Crystal record: Ba2MgTe2Cl2 (I4/mmm)

Ba2MgTe2Cl2 was derived from Ba2MgS2Br2 (I4/mmm; itself a constructed crystal) by replacing Br by Cl, then replacing S by Te.

How was it computed?
Our DFT code relaxed the cell in r2SCAN, with our DFT code's soft PAW datasets, plane waves to 500 eV, Gaussian smearing of 0.02 eV. That geometry also served for G0W0@HSE06 (VASP). A copy was also relaxed with PBEsol (VASP).

Computing times, on virtual CPUs of a shared AMD EPYC server
Method | k-points | One run
r2SCAN (our DFT code) | 6×6×6 | 50 s on 1 CPU
PBEsol (VASP) | 6×6×6 | not given
TASK (VASP) | 6×6×6 | not given
r2SCAN+rVV10+SOC (our DFT code) | 6×6×6 | 47 s on 2 CPUs
DD-RSH-CAM (VASP) | 3×3×3 | not given
HSE06 (our DFT code) | 3×3×3 | 40 s on 1 CPU
G0W0@HSE06 (VASP) | 2×2×2 | not given
evGW0@r2SCAN (VASP) | 2×2×2 | not given
One run is the wall time to compute the 7-atom cell from scratch, at fixed geometry with those k-points, plus any analysis of its bands, orbitals and charges, which differs between methods. One run of DD-RSH-CAM (VASP) leaves out the run for its permittivity.

A machine-learned potential finds that this structure, once disturbed, distorts and gains at least 80 meV per atom. The G0W0@HSE06 gap is rough, as its basis and k-mesh aren't fully converged. Spin-orbit coupling is left out of the properties listed below, though the crystal holds Te.

What does the calculation predict?
Property | r2SCAN | G0W0@HSE06 | PBEsol
Band gap (eV) | 2.00 | 3.04 | 1.48
Formation energy (eV/atom) | −1.967 | n/a | −1.702
Volume per atom (Å³) | 36.38 | n/a | 35.01
Bulk modulus (GPa) | n/a | n/a | 30
Harmonic-mean electron mass (m_e) | 0.455 | n/a | 0.430

In r2SCAN the gap is indirect; the valence edge is mainly Te p; the conduction edge is mainly Mg s and Ba d. The self-consistent evGW0@r2SCAN in the program VASP gives a band gap of 3.08 eV. BLYP in our DFT code disagrees on the volume per atom, giving 39.03 Å³.

What is known of its stability?
At 0 K, r2SCAN finds it unstable, with imaginary vibration at the zone centre (down to 45i cm⁻¹).

Where are the atoms?
{"space_group": "I4/mmm (No. 139)", "abc_angstrom": [5.692, 5.692, 15.719], "angles": [90, 90, 90], "sites": [["Mg", "2a", 0, 0, 0], ["Te", "4c", 0, 0.5, 0], ["Cl", "4e", 0, 0, 0.1784], ["Ba", "4e", 0, 0, 0.3695]]}